Relaxed point defects in Ru2Ni6Al7Si2 (P-31m)

Each is one defect in a periodic cell, named by the atoms that it adds and removes. Nearby atoms may have rearranged, and its site needn't be the most stable one. Unless it was free, the lattice is the bulk crystal's, which may come from another functional.

One interstitial He atom (Al21HeNi18Ru6Si6), relaxed in r2SCAN with the lattice free:
52
Lattice="3.4982 -6.059 -4.9829 -6.9964 0 -4.9829 0 0 -14.9487" pbc="T T T"
Al -2.393 -4.146 -19.114
Ni -1.211 -2.098 -18.243
Si 0.003 -4.038 -17.44
Si -3.498 -2.017 -17.44
Ni -2.296 -3.976 -16.661
Ni 1.208 -2.093 -16.658
Ni -2.416 0 -16.658
Al 2.382 -4.126 -15.767
Al -1.145 -1.983 -15.8
Al -4.764 0 -15.767
Ru 0 -4.045 -14.949
Ru -3.503 -2.023 -14.949
Al -2.382 -4.126 -14.131
Al 1.145 -1.983 -14.098
Al -2.289 0 -14.098
Ni 2.296 -3.976 -13.236
Ni -1.208 -2.093 -13.24
Ni -4.591 0 -13.236
Si -0.003 -4.038 -12.457
Si -3.496 -2.021 -12.457
Al 0 0 -12.381
Ni -2.29 -3.966 -11.675
Ni 1.211 -2.098 -11.655
Ni -2.422 0 -11.655
Al 2.393 -4.146 -10.783
Al -1.116 -1.933 -10.784
Al -4.787 0 -10.783
Ru 0.005 -4.036 -9.966
Ru -3.498 -2.014 -9.966
Al -2.353 -4.076 -9.115
Al 1.105 -1.913 -9.149
Al -2.209 0 -9.149
Ni 2.287 -3.962 -8.277
Ni -1.203 -2.083 -8.253
Ni -4.574 0 -8.277
Si 0 -4.042 -7.474
Si -3.501 -2.021 -7.474
Al 0 0 -7.474
Ni -2.287 -3.962 -6.672
Ni 1.203 -2.083 -6.695
Ni -2.405 0 -6.695
Al 2.353 -4.076 -5.834
Al -1.105 -1.913 -5.8
Al -4.707 0 -5.834
Ru -0.005 -4.036 -4.983
Ru -3.493 -2.023 -4.983
Al 1.116 -1.933 -4.165
Al -2.232 0 -4.165
Ni 2.29 -3.966 -3.274
Ni -4.58 0 -3.274
Al 0 0 -2.568
He 0 0 0
